Relaxed structures from a DFT study of cyclo[CH(SiI)CHCHCHCH] adsorbed on Si-terminated PtSi(011) (axes b < a < c)

They can include metastable forms and reference structures, such as a clean host or a free molecule. Learned potentials proposed many of the starting structures, and made any amorphous part.

A slab (C5H5IPt48Si49), relaxed in rev-vdW-DF2 with the first 48 atoms held:
108
Lattice="13.2958 0 0 -5.9615 11.8844 0 0 0 25" pbc="T T F"
Si 6.135 1.099 6
Si 12.101 1.52 6
Si 1.321 4.07 6
Si 7.286 4.491 6
Si -3.494 7.041 6
Si 2.472 7.462 6
Si 4.988 10.012 6
Si -2.342 10.433 6
Pt 3.877 0.831 6.859
Pt 8.06 2.352 6.859
Pt -0.938 3.802 6.859
Pt 3.245 5.323 6.859
Pt 7.544 6.773 6.859
Pt -1.569 8.294 6.859
Pt 2.729 9.744 6.859
Pt 6.912 11.265 6.859
Pt 10.164 0.376 7.21
Pt 1.167 1.826 7.21
Pt 5.35 3.347 7.21
Pt 9.648 4.797 7.21
Pt 0.535 6.318 7.21
Pt 4.834 7.768 7.21
Pt -4.279 9.289 7.21
Pt 0.019 10.739 7.21
Si 7.906 0.108 8.069
Si 10.422 2.658 8.069
Si 3.091 3.079 8.069
Si 5.607 5.629 8.069
Si -1.723 6.051 8.069
Si 0.793 8.601 8.069
Si 6.758 9.022 8.069
Si -4.021 11.572 8.069
Si 4.608 0.151 9.099
Si 7.124 2.701 9.099
Si -0.206 3.122 9.099
Si 2.31 5.672 9.099
Si 8.275 6.093 9.099
Si -2.505 8.643 9.099
Si 3.461 9.065 9.099
Si 5.977 11.615 9.099
Pt 0.567 0.984 9.958
Pt 4.866 2.433 9.958
Pt 9.049 3.955 9.958
Pt 0.051 5.405 9.958
Pt 4.234 6.926 9.958
Pt 8.533 8.376 9.958
Pt -0.58 9.897 9.958
Pt 3.719 11.347 9.958
Pt 2.151 3.465 10.237
Pt -3.274 10.85 10.247
Pt 6.958 0.469 10.253
Pt 11.166 1.967 10.272
Pt 6.344 4.937 10.29
Pt -2.668 6.406 10.278
Pt 1.547 7.908 10.274
Pt 5.803 9.381 10.269
Si 2.944 1.261 10.984
Si 8.934 1.649 11.144
Si 6.506 7.24 11.128
Si -0.695 7.6 11.113
Si 1.7 10.213 11.121
Si 7.793 10.53 11.133
Si -2.003 4.248 11.223
Si 4.106 4.648 11.218
Si 0.681 4.645 12.156
Si -0.553 1.176 12.261
Si 5.566 1.659 12.289
Si 8.042 4.213 12.314
Si 3.202 7.136 12.306
Si 9.186 7.588 12.302
Si -1.571 10.129 12.272
Si 4.375 10.567 12.302
Pt 1.476 2.316 12.723
Pt 0.876 6.916 13.05
Pt 5.172 8.346 13.045
Pt 0.409 11.357 13.031
Pt 3.603 0.426 13.109
Pt 10.518 1.025 13.079
Pt 5.675 3.961 13.117
Pt 10.033 5.406 13.086
Pt -3.918 9.899 13.089
Pt 7.837 1.932 13.241
Pt 7.225 6.37 13.218
Pt -1.798 7.885 13.205
Pt 2.424 9.345 13.207
Pt 6.668 10.79 13.224
Pt 2.856 4.803 13.396
Pt -1.137 3.514 13.483
Si 1.313 0.221 14.067
Si 3.824 2.671 14.128
Si 9.793 3.177 14.214
Si 4.915 6.112 14.195
Si 7.482 8.656 14.176
Si 0.141 9.124 14.185
Si 2.645 11.634 14.196
Si -1.008 5.817 14.252
Si 1.041 3.562 14.751
C 1.404 0.827 15.932
C 3.322 2.378 16.001
C 1.763 2.342 16.07
C 2.653 0.16 16.447
H 0.479 0.559 16.463
C 3.702 1.003 16.465
H 3.751 3.204 16.589
H 4.727 0.725 16.718
H -3.257 10.976 16.663
I -0.75 5.997 16.758
H 1.45 2.681 17.075

A slab (C5H5IPt48Si49), relaxed in rev-vdW-DF2 with the first 48 atoms held:
108
Lattice="13.2958 0 0 -5.9615 11.8844 0 0 0 25" pbc="T T F"
Si 6.135 1.099 6
Si 12.101 1.52 6
Si 1.321 4.07 6
Si 7.286 4.491 6
Si -3.494 7.041 6
Si 2.472 7.462 6
Si 4.988 10.012 6
Si -2.342 10.433 6
Pt 3.877 0.831 6.859
Pt 8.06 2.352 6.859
Pt -0.938 3.802 6.859
Pt 3.245 5.323 6.859
Pt 7.544 6.773 6.859
Pt -1.569 8.294 6.859
Pt 2.729 9.744 6.859
Pt 6.912 11.265 6.859
Pt 10.164 0.376 7.21
Pt 1.167 1.826 7.21
Pt 5.35 3.347 7.21
Pt 9.648 4.797 7.21
Pt 0.535 6.318 7.21
Pt 4.834 7.768 7.21
Pt -4.279 9.289 7.21
Pt 0.019 10.739 7.21
Si 7.906 0.108 8.069
Si 10.422 2.658 8.069
Si 3.091 3.079 8.069
Si 5.607 5.629 8.069
Si -1.723 6.051 8.069
Si 0.793 8.601 8.069
Si 6.758 9.022 8.069
Si -4.021 11.572 8.069
Si 4.608 0.151 9.099
Si 7.124 2.701 9.099
Si -0.206 3.122 9.099
Si 2.31 5.672 9.099
Si 8.275 6.093 9.099
Si -2.505 8.643 9.099
Si 3.461 9.065 9.099
Si 5.977 11.615 9.099
Pt 0.567 0.984 9.958
Pt 4.866 2.433 9.958
Pt 9.049 3.955 9.958
Pt 0.051 5.405 9.958
Pt 4.234 6.926 9.958
Pt 8.533 8.376 9.958
Pt -0.58 9.897 9.958
Pt 3.719 11.347 9.958
Pt 6.949 0.479 10.308
Pt 11.162 1.97 10.275
Pt 2.141 3.453 10.286
Pt 6.363 4.931 10.264
Pt -2.671 6.415 10.28
Pt 1.539 7.892 10.251
Pt 5.817 9.375 10.256
Pt -3.271 10.869 10.255
Si 1.752 10.197 11.005
Si 2.827 1.292 11.095
Si -1.96 4.269 11.129
Si 4.126 4.638 11.116
Si 6.528 7.229 11.126
Si 7.799 10.55 11.129
Si 8.929 1.67 11.221
Si -0.683 7.564 11.158
Si 5.562 1.649 12.179
Si 4.461 10.543 12.234
Si -0.386 1.226 12.294
Si 8.092 4.152 12.318
Si 0.731 4.645 12.31
Si 3.255 7.156 12.279
Si 9.225 7.566 12.303
Si -1.621 10.088 12.262
Pt 5.778 3.901 13.021
Pt 5.242 8.367 13.03
Pt 0.354 11.314 12.974
Pt 10.583 0.969 13.067
Pt 1.565 2.445 13.091
Pt 10.051 5.386 13.059
Pt 0.916 6.96 13.091
Pt 2.457 9.361 13.087
Pt -3.9 9.878 13.056
Pt 3.585 0.425 13.176
Pt -1.204 3.398 13.215
Pt 3.047 4.909 13.224
Pt 7.262 6.333 13.203
Pt 6.725 10.819 13.227
Pt -1.764 7.859 13.285
Pt 7.849 1.838 13.519
Si 3.83 2.754 13.993
Si 2.903 11.534 14.118
Si 1.315 0.169 14.213
Si 9.836 3.156 14.214
Si -0.953 5.694 14.209
Si 4.999 6.124 14.195
Si 7.493 8.634 14.181
Si 0.221 9.144 14.174
Si 6.397 0.619 15.045
C 2.606 11.102 16.005
C 0.584 9.669 16.056
C 1.064 11.148 16.245
C 2.943 9.67 16.297
C 1.84 8.898 16.358
H 3.969 9.307 16.378
I 4.67 1.977 16.521
H 1.848 7.813 16.483
H 3.147 11.845 16.613
H -0.278 9.419 16.692
H 0.875 11.437 17.295

A slab (C5H5IPt48Si49), relaxed in rev-vdW-DF2 with the first 48 atoms held:
108
Lattice="13.2958 0 0 -5.9615 11.8844 0 0 0 25" pbc="T T F"
Si 6.135 1.099 6
Si 12.101 1.52 6
Si 1.321 4.07 6
Si 7.286 4.491 6
Si -3.494 7.041 6
Si 2.472 7.462 6
Si 4.988 10.012 6
Si -2.342 10.433 6
Pt 3.877 0.831 6.859
Pt 8.06 2.352 6.859
Pt -0.938 3.802 6.859
Pt 3.245 5.323 6.859
Pt 7.544 6.773 6.859
Pt -1.569 8.294 6.859
Pt 2.729 9.744 6.859
Pt 6.912 11.265 6.859
Pt 10.164 0.376 7.21
Pt 1.167 1.826 7.21
Pt 5.35 3.347 7.21
Pt 9.648 4.797 7.21
Pt 0.535 6.318 7.21
Pt 4.834 7.768 7.21
Pt -4.279 9.289 7.21
Pt 0.019 10.739 7.21
Si 7.906 0.108 8.069
Si 10.422 2.658 8.069
Si 3.091 3.079 8.069
Si 5.607 5.629 8.069
Si -1.723 6.051 8.069
Si 0.793 8.601 8.069
Si 6.758 9.022 8.069
Si -4.021 11.572 8.069
Si 4.608 0.151 9.099
Si 7.124 2.701 9.099
Si -0.206 3.122 9.099
Si 2.31 5.672 9.099
Si 8.275 6.093 9.099
Si -2.505 8.643 9.099
Si 3.461 9.065 9.099
Si 5.977 11.615 9.099
Pt 0.567 0.984 9.958
Pt 4.866 2.433 9.958
Pt 9.049 3.955 9.958
Pt 0.051 5.405 9.958
Pt 4.234 6.926 9.958
Pt 8.533 8.376 9.958
Pt -0.58 9.897 9.958
Pt 3.719 11.347 9.958
Pt 6.987 0.504 10.25
Pt 11.159 1.968 10.243
Pt 6.357 4.951 10.243
Pt 2.136 3.454 10.293
Pt -2.67 6.405 10.274
Pt 1.549 7.892 10.266
Pt 5.796 9.388 10.255
Pt -3.283 10.876 10.26
Si 1.801 10.188 11.049
Si 2.807 1.3 11.131
Si -1.946 4.255 11.121
Si 4.113 4.64 11.127
Si 6.516 7.252 11.117
Si -0.675 7.556 11.134
Si 7.777 10.546 11.117
Si 8.955 1.635 11.251
Si 5.509 1.606 12.171
Si -0.391 1.228 12.311
Si 8.097 4.13 12.274
Si 0.787 4.609 12.312
Si 3.242 7.133 12.319
Si 9.214 7.543 12.293
Si -1.685 10.046 12.271
Si 4.353 10.6 12.395
Pt 0.298 11.254 12.712
Pt 5.79 3.907 12.903
Pt 10.598 1.026 13.027
Pt 5.218 8.363 13.028
Pt -3.948 9.855 13.039
Pt 1.572 2.405 13.148
Pt 10.041 5.341 13.056
Pt 0.936 6.904 13.113
Pt 3.55 0.391 13.182
Pt -1.16 3.429 13.215
Pt 7.267 6.334 13.175
Pt -1.776 7.79 13.238
Pt 2.45 9.345 13.197
Pt 6.687 10.802 13.205
Pt 3.108 4.832 13.288
Pt 7.762 1.814 13.507
Si 9.818 3.081 14.123
Si 5.027 6.08 14.144
Si 0.186 9.124 14.092
Si 1.268 0.147 14.19
Si 3.954 2.645 14.171
Si -0.945 5.676 14.212
Si 7.464 8.625 14.179
Si 1.998 11.456 14.415
Si 6.073 2.054 15.279
C 0.069 9.875 15.889
H -2.186 9.75 16.142
C 0.993 11.134 16.061
C -1.301 10.388 16.184
C 6.008 0.429 16.418
C -1.314 11.706 16.455
H 0.365 9.05 16.561
H 3.75 0.399 16.689
I 6.555 3.9 16.938
H 1.717 10.96 16.872
H 6.282 0.874 17.391
